Relaxed point defects in SrLaN3 (Cmcm)

Each is one defect in a periodic cell, named by the atoms that it adds and removes. Nearby atoms may have rearranged, and its site needn't be the most stable one. Unless it was free, the lattice is the bulk crystal's, which may come from another functional.

One interstitial He atom (HeLa12N36Sr12), relaxed in r2SCAN with the lattice free:
61
Lattice="-5.2153 -6.2609 0.0031 -0.0111 0.0037 10.7377 -10.4736 6.2855 21.488" pbc="T T T"
N -3.025 -2.723 2.712
N -2.616 0.608 5.323
N -5.255 -3.765 5.409
N -5.267 -2.515 5.364
N -2.609 -0.642 5.396
La -5.087 -2.756 8.048
N -8.084 -3.497 8.06
N -4.941 -0.374 8.056
La -2.682 0.383 8.057
N -5.249 -3.775 10.68
N -5.263 -2.525 10.741
N -7.831 -0.635 10.71
N -2.614 -0.644 10.714
Sr -5.25 -0.014 10.673
N -5.259 2.488 10.685
Sr -7.855 -3.15 10.751
N -2.607 0.605 10.813
La -5.191 -3.558 13.416
N -8.12 -2.806 13.428
La -7.888 -0.457 13.429
La -2.958 -0.377 13.449
N -5.172 0.325 13.428
La -5.241 2.748 13.422
Sr -7.865 -3.144 16.102
N -10.484 -2.512 16.078
N -7.842 -0.632 16.148
Sr -10.457 -0.011 16.114
N -7.847 0.619 16.099
Sr -5.266 -0.003 16.186
N -5.272 2.499 16.156
Sr -7.854 3.131 16.165
La -10.334 -2.756 18.793
N -10.242 -0.366 18.794
La -13.187 0.404 18.793
La -8.009 0.389 18.797
N -8.148 2.758 18.786
La -10.417 3.539 18.766
N -13.058 -0.622 21.436
Sr -7.856 3.131 21.411
N -10.443 3.735 21.409
N -10.485 -2.521 21.509
Sr -10.462 -0.019 21.482
N -13.045 0.627 21.518
N -7.848 0.619 21.494
N -10.486 2.485 21.462
Sr -13.086 3.129 21.524
Sr -10.452 6.267 21.475
He -11.388 4.777 23.307
La -13.105 -0.367 24.172
N -10.209 0.335 24.168
N -15.262 0.414 24.199
La -10.192 2.649 24.168
N -7.97 3.418 24.162
N -13.052 0.626 26.828
N -10.495 2.509 26.846
Sr -13.098 3.135 26.786
N -10.491 3.759 26.769
Sr -10.473 6.271 26.799
N -13.064 -0.623 26.903
N -13.292 2.785 29.546
N -10.27 5.935 29.531
